Relaxed structures: amorphous Si44Ta32Zr24 oxide

A learned potential made each cell by melting and quenching, and DFT then relaxed it at 0 K.

A cell of the glass, with its volume free (O69Si14Ta10Zr8), relaxed in r2SCAN+rVV10:
101
Lattice="11.5474 0 0 0 11.5474 0 0 0 11.5474" pbc="T T T"
O 4.658 10.21 0.048
Si 3.475 2.498 0.193
O 5.889 5.115 0.341
O 11.338 6.5 0.278
O 8.849 1.806 0.416
Si 0.914 0.9 0.606
Si 7.887 8.737 0.61
Si 5.038 8.8 0.697
O 1.659 10.998 0.672
O 2.051 2.07 0.807
O 4.389 3.199 1.337
O 6.486 8.85 1.452
O 9.201 8.754 1.511
O 2.372 6.401 1.621
Si 5.515 4.316 1.698
O 11.432 0.998 1.83
O 3.859 8.606 1.82
Ta 7.936 1.926 1.97
Ta 0.525 6.423 1.95
O 6.633 0.538 2.069
O 6.886 3.516 2.102
O 0.473 8.349 2.337
Zr 2.541 10.245 2.257
O 3.921 0.088 2.384
O 0.538 4.592 2.594
O 10.241 6.52 2.83
O 5.014 5.399 2.853
Si 5.349 0.364 3.091
Ta 10.228 8.807 3.142
Zr 3.498 7.052 3.205
O 9.156 1.791 3.351
O 9.895 10.576 3.403
Zr 10.943 0.748 3.686
O 1.231 10.856 3.657
O 5.318 1.781 3.864
O 7.799 5.614 3.983
O 3.295 3.487 4.114
Ta 1.435 3.849 4.093
Si 9.199 6.386 4.081
O 5.561 10.706 4.136
O 0.719 2.189 4.212
O 8.883 7.99 4.248
O 2.873 8.988 4.15
O 2.065 6.164 4.295
O 5.128 7.597 4.376
Zr 6.016 5.717 4.838
O 11.411 8.76 4.821
Si 4.536 2.748 4.884
O 5.6 3.865 5.341
O 10.114 5.777 5.254
Zr 4.775 9.407 5.354
Ta 1.268 9.786 5.363
O 11.471 11.484 5.656
O 0.913 4.4 5.752
O 3.165 10.851 6.006
O 3.931 1.882 6.087
O 6.733 9.3 6.147
O 4.096 6.003 6.233
Zr 1.913 6.031 6.409
O 1.934 8.222 6.424
O 6.533 6.634 6.628
Si 10.176 6.151 6.822
Si 3.186 0.71 6.889
O 9.268 7.51 7.002
Si 0.281 0.273 7.229
O 1.658 1.143 7.229
O 0.131 6.432 7.32
O 4.411 8.661 7.336
Ta 7.613 8.285 7.386
O 0.807 10.234 7.451
O 9.371 4.946 7.561
Ta 4.838 6.904 7.725
O 2.557 4.338 7.76
O 10.716 0.871 8.176
O 3.98 0.518 8.275
O 2.852 6.859 8.445
Zr 1.847 8.749 8.469
O 8.262 9.62 8.543
O 6.457 7.586 8.845
Si 9.199 4.894 9.173
O 4.821 5.62 9.282
Ta 2.87 4.998 9.381
O 6.052 10.729 9.379
O 2.956 9.95 9.548
O 8.302 0.517 9.583
O 7.664 5.166 9.622
O 9.748 3.499 9.718
O 10.081 6.169 9.672
O 0.524 8.012 9.739
Si 7.651 10.624 9.669
Zr 9.928 1.569 9.963
O 1.142 5.446 9.976
Ta 4.329 11.198 9.957
Si 11.535 6.57 10.213
Ta 6.402 6.304 10.521
O 3.251 3.607 10.575
O 0.114 1.098 10.783
O 4.178 1.235 11.003
O 7.931 9.964 11.115
O 5.046 7.595 11.177
O 7.764 7.313 11.352

A cell of the glass, with its volume free (O69Si14Ta10Zr8), relaxed in r2SCAN+rVV10:
101
Lattice="11.2181 0 0 0 11.2181 0 0 0 11.2181" pbc="T T T"
O 4.05 3.586 0.128
Zr 7.031 6.972 0.058
O 10.569 8.268 0.342
O 5.735 0.909 0.358
O 1.51 9.759 0.54
Si 9.77 0.429 0.584
O 8.582 1.565 0.614
O 5.397 5.966 0.614
O 8.213 5.526 0.711
Ta 8.138 3.634 0.816
Si 4.283 4.899 1.059
O 2.896 5.799 1.298
O 7.333 8.459 1.326
O 1.866 0.986 1.661
O 9.846 3.375 1.805
O 10.329 10.989 1.927
O 0.991 7.154 2.068
Zr 0.007 9.19 2.211
O 7.177 3.674 2.479
O 4.626 4.248 2.492
Si 2.409 6.555 2.682
Si 7.944 8.65 2.813
O 9.536 8.456 2.967
Si 1.52 0.609 3.202
O 3.116 7.898 3.302
Si 5.894 3.978 3.425
O 1.187 10.264 3.419
Ta 10.451 3.137 3.527
O 7.546 10.081 3.534
O 0.32 4.549 3.698
O 7.152 7.531 3.699
O 0.303 1.583 3.76
O 2.602 5.465 3.85
O 2.832 1.035 4.102
O 5.562 2.696 4.341
O 6.027 5.22 4.442
O 9.06 3.545 4.712
Si 3.132 7.956 4.949
Ta 6.439 6.856 5.281
Zr 1.421 5.093 5.397
O 4.564 7.316 5.385
Ta 7.755 10.497 5.383
O 9.625 10.547 5.428
O 1.785 7.216 5.545
O 6.85 0.901 5.63
Si 2.903 1.6 5.587
O 3.067 9.45 5.605
Si 5.835 2.158 5.827
O 2.217 3.055 5.815
O 10.759 6.039 5.772
O 8.054 5.921 5.902
O 6.965 8.867 5.963
O 11.15 3.615 6.247
O 4.373 1.538 6.3
Ta 9.34 4.655 6.34
O 2.093 0.668 6.701
O 6.206 3.196 6.956
O 0.562 9.402 7.003
Zr 0.029 7.317 7.241
O 6.371 6.996 7.322
O 9.452 8.31 7.333
Ta 2.542 9.82 7.399
Ta 10.108 10.373 7.371
O 8.147 10.51 7.447
O 10.819 0.898 7.503
Ta 0.768 2.412 7.469
O 8.672 3.398 7.499
O 1.597 5.686 7.575
O 4.206 10.505 7.862
O 2.641 8.041 8.05
O 10.019 5.487 8.171
O 4.194 5.836 8.203
Zr 7.41 8.674 8.181
O 2.372 2.633 8.423
Si 2.724 6.437 8.474
Zr 3.624 1.123 8.591
Si 5.679 6.292 8.615
Zr 7.117 3.208 8.798
O 11.146 3.225 8.923
O 2.011 10.948 9.148
O 7.752 1.305 9.233
O 6.598 5.144 9.221
O 10.232 9.926 9.249
O 5.197 2.213 9.278
O 0.04 7.575 9.358
Si 10.23 4.459 9.451
O 6.641 10.016 9.534
O 5.904 7.574 9.597
O 8.54 7.893 9.836
O 2.429 6.418 10.04
Si 10.051 8.514 10.035
O 8.875 3.801 10.093
Ta 7.227 0.206 10.579
O 3.449 1.207 10.683
O 11.005 5.175 10.699
O 11.104 0.836 10.918
Si 4.948 2.254 10.942
Ta 1.694 0.222 11.106
O 6.526 3.17 11.077
Zr 0.86 6.702 11.178
O 8.789 10.471 11.18

A cell of the glass, with its volume free (O67Si13Ta10Zr8), relaxed in r2SCAN+rVV10:
98
Lattice="11.1199 0 0 0 11.1199 0 0 0 11.1199" pbc="T T T"
O 1.658 6.28 0.276
O 7.751 10.118 0.308
O 6.554 3.035 0.464
Si 0.261 5.443 0.469
O 9.67 2.427 0.638
O 4.371 6.749 0.753
O 5.124 9.152 0.753
O 10.14 6.391 0.901
Si 1.96 9.616 1.158
Si 2.843 6.703 1.269
O 2.93 10.879 1.398
O 4.334 1.953 1.612
O 7.351 7.142 1.568
Si 5.902 2.323 1.741
O 0.525 4.374 1.746
O 2.597 8.231 1.801
O 6.778 0.968 2.049
Ta 7.873 10.557 2.056
O 0.724 9.97 2.159
O 1.042 1.627 2.441
Zr 5.326 8.08 2.372
O 9.254 9.026 2.42
Zr 10.202 2.289 2.532
O 2.852 5.647 2.483
Ta 2.866 1.226 2.635
O 9.557 0.315 2.762
O 6.066 3.275 3.025
O 6.803 9.353 2.992
Ta 1.683 4.397 3.327
Zr 8.396 7.345 3.386
O 8.624 2.924 3.564
O 2.902 3.078 3.59
Ta 10.688 9.7 3.564
O 6.35 6.732 3.926
O 10.668 7.757 3.914
O 4.263 8.651 4
O 3.137 0.239 4.187
Si 7.148 3.091 4.215
O 0.13 3.504 4.233
O 9.054 5.721 4.312
O 1.529 5.825 4.641
O 1.282 9.193 4.745
O 6.783 1.767 5.071
O 8.3 8.349 5.09
O 6.832 4.342 5.167
O 10.142 10.476 5.192
Zr 3.268 9.646 5.295
Ta 0.778 7.319 5.385
Ta 6.273 6.082 5.707
O 6.738 10.392 5.663
Si 10.958 3.248 5.855
Si 9.233 5.554 5.916
O 10.939 1.646 5.976
O 9.561 3.999 6.243
Si 7.272 8.945 6.172
Si 7.079 0.746 6.259
O 4.567 5.607 6.402
O 10.519 6.523 6.364
O 6.031 7.926 6.388
Si 10.15 0.329 6.501
O 2.346 7.786 6.532
O 8.621 0.821 6.732
O 7.936 6.099 6.716
O 0.966 3.917 6.756
O 4.016 10.427 6.999
O 6.07 0.96 7.521
O 8.016 9.216 7.597
O 10.865 10.673 7.715
O 3.232 3.257 7.995
O 6.203 4.205 8.011
Ta 4.413 4.881 8.163
Si 2.246 7.419 8.191
Si 4.914 11.108 8.151
O 2.453 5.781 8.367
O 0.762 7.933 8.529
O 10.854 2.434 8.775
Zr 1.174 3.868 8.765
O 3.368 8.262 8.966
O 5.723 10.004 9.095
O 4.029 0.911 9.167
O 8.595 0.179 9.33
Si 3.574 2.432 9.422
O 8.115 2.606 9.367
O 4.965 6.143 9.369
Zr 11.11 9.587 9.442
Ta 7.708 9.681 9.409
Ta 6.822 3.776 9.829
O 4.751 3.463 9.883
Ta 9.766 1.626 10.025
O 6.936 7.925 9.973
O 9.379 8.618 9.964
O 2.181 2.703 10.165
O 0.025 4.779 10.154
Zr 4.92 8.053 10.197
O 7.816 5.28 10.286
O 10.836 0.194 10.541
O 1.482 9.334 10.793
Zr 8.443 6.973 11.051
